Relaxed crystal structures

Cr3NbS8 (R-3m), relaxed in r2SCAN:
{"group": "R-3m", "cell": {"a": 6.913, "c": 16.404}, "sites": [["Cr", "9d", 0.5, 0, 0.5], ["Nb", "3a", 0, 0, 0], ["S", "6c", 0, 0, 0.2451], ["S", "18h", 0.1671, 0.8329, 0.5802]]}

NaCr2S4 (P2/m), relaxed in r2SCAN:
{"group": "P2/m", "cell": {"a": 5.882, "b": 3.449, "c": 6.835, "beta": 90.46}, "sites": [["Na", "1a", 0, 0, 0], ["Cr", "1c", 0, 0, 0.5], ["Cr", "1h", 0.5, 0.5, 0.5], ["S", "2m", 0.3371, 0, 0.696], ["S", "2n", 0.1632, 0.5, 0.3028]]}

Cu3NiCr8S16 (R3m), relaxed in r2SCAN:
{"group": "R3m", "cell": {"a": 6.949, "c": 34.074}, "sites": [["Cu", "3a", 0, 0, 0], ["Cu", "3a", 0, 0, 0.125], ["Cu", "3a", 0, 0, 0.4999], ["Ni", "3a", 0, 0, 0.625], ["Cr", "3a", 0, 0, 0.313], ["Cr", "3a", 0, 0, 0.8125], ["Cr", "9b", 0.1661, 0.8339, 0.3957], ["Cr", "9b", 0.1658, 0.8342, 0.8957], ["S", "3a", 0, 0, 0.1913], ["S", "3a", 0, 0, 0.4337], ["S", "3a", 0, 0, 0.6902], ["S", "3a", 0, 0, 0.9338], ["S", "9b", 0.1568, 0.8432, 0.7694], ["S", "9b", 0.1587, 0.8413, 0.2699], ["S", "9b", 0.1765, 0.8235, 0.5221], ["S", "9b", 0.1766, 0.8234, 0.0219]]}
